Relaxed structures from a DFT study of these cases:
- Ba3Ti2O7 (Fmm2)
- Ruddlesden-Popper Ba3Ti2O7; stress-free
- perovskite BaTiO3; stress-free
- rock-salt BaO; stress-free

They can include metastable forms, forms that only their symmetry keeps from distorting, and reference structures, such as a clean host or a free molecule. Many lattices were held, and may come from another functional. Learned potentials proposed many of the starting structures, and made any amorphous part.

A crystal, started in the Ruddlesden–Popper n = 2 structure (Ba3Ti2O7), relaxed in PBEsol with the lattice free:
{"group": "Fmm2", "cell": {"a": 5.645, "b": 21.102, "c": 5.653}, "sites": [["Ba", "4a", 0, 0, 0.5142], ["Ba", "8c", 0, 0.1835, 0.5131], ["O", "4a", 0, 0, 0.0024], ["O", "8c", 0, 0.1869, 0.0027], ["O", "16e", 0.247, 0.0946, 0.2523], ["Ti", "8c", 0, 0.0953, 0.023]]}

A crystal, started in the Ruddlesden–Popper n = 2 structure (Ba3Ti2O7), relaxed in r2SCAN+rVV10 with the lattice free:
{"group": "Fmm2", "cell": {"a": 5.666, "b": 21.197, "c": 5.676}, "sites": [["Ba", "4a", 0, 0, 0.5142], ["Ba", "8c", 0, 0.1839, 0.5131], ["O", "4a", 0, 0, 0.0025], ["O", "8c", 0, 0.1864, 0.003], ["O", "16e", 0.2462, 0.0945, 0.2515], ["Ti", "8c", 0, 0.095, 0.0243]]}

A crystal, started in the Ruddlesden–Popper n = 2 structure (Ba3Ti2O7), relaxed in LDA with the lattice free:
{"group": "Fmm2", "cell": {"a": 5.581, "b": 20.956, "c": 5.583}, "sites": [["Ba", "4a", 0, 0, 0.5112], ["Ba", "8c", 0, 0.1837, 0.5106], ["O", "4a", 0, 0, 0.0056], ["O", "8c", 0, 0.187, 0.0058], ["O", "16e", 0.2488, 0.0946, 0.2556], ["Ti", "8c", 0, 0.0953, 0.0156]]}
